Relaxed crystal structures

KCr2OsO6 (P6322), relaxed in r2SCAN+U:
{"group": "P6_322", "cell": {"a": 5.137, "c": 12.982}, "sites": [["K", "2a", 0, 0, 0], ["Cr", "2b", 0, 0, 0.25], ["Os", "2c", "1/3", "2/3", 0.25], ["Cr", "2d", "1/3", "2/3", 0.75], ["O", "12i", 0.3322, 0.9979, 0.1723]]}

RbCr2OsO6 (P6322), relaxed in r2SCAN+U:
{"group": "P6_322", "cell": {"a": 5.146, "c": 13.601}, "sites": [["Rb", "2a", 0, 0, 0], ["Cr", "2b", 0, 0, 0.25], ["Os", "2c", "1/3", "2/3", 0.25], ["Cr", "2d", "1/3", "2/3", 0.75], ["O", "12i", 0.3327, 0.9978, 0.1761]]}

BaCr2ReO6 (P6322), relaxed in r2SCAN+U:
{"group": "P6_322", "cell": {"a": 5.135, "c": 12.725}, "sites": [["Ba", "2a", 0, 0, 0], ["Cr", "2b", 0, 0, 0.25], ["Re", "2c", "1/3", "2/3", 0.25], ["Cr", "2d", "1/3", "2/3", 0.75], ["O", "12i", 0.3319, 0.0058, 0.1667]]}

CsCr2OsO6 (P6322), relaxed in r2SCAN+U:
{"group": "P6_322", "cell": {"a": 5.154, "c": 14.344}, "sites": [["Cs", "2a", 0, 0, 0], ["Cr", "2b", 0, 0, 0.25], ["Os", "2c", "1/3", "2/3", 0.25], ["Cr", "2d", "1/3", "2/3", 0.75], ["O", "12i", 0.3331, 0.9978, 0.1801]]}

CsCr2OsO6 (P63/mcm), relaxed in r2SCAN+U:
{"group": "P6_3/mcm", "cell": {"a": 5.154, "c": 14.499}, "sites": [["Cs", "2a", 0, 0, 0.25], ["Cr", "4d", "1/3", "2/3", 0], ["Os", "2b", 0, 0, 0], ["O", "12k", 0.3312, 0, 0.0692]]}

CsCr2OsO6 (Cmcm), relaxed in r2SCAN+U:
{"group": "Cmcm", "cell": {"a": 8.93, "b": 5.163, "c": 14.258}, "sites": [["Os", "4a", 0, 0, 0], ["Cr", "8e", 0.3327, 0, 0], ["Cs", "4c", 0, 0.652, 0.25], ["O", "8f", 0, 0.3312, 0.0698], ["O", "16h", 0.1655, 0.8339, 0.0703]]}

CsCr2OsO6 (P312), relaxed in r2SCAN+U:
{"group": "P312", "cell": {"a": 5.154, "c": 7.175}, "sites": [["Cs", "1b", 0, 0, 0.5], ["Cr", "1a", 0, 0, 0], ["Os", "1c", "1/3", "2/3", 0], ["Cr", "1e", "2/3", "1/3", 0], ["O", "6l", 0.3331, 0.9978, 0.1397]]}
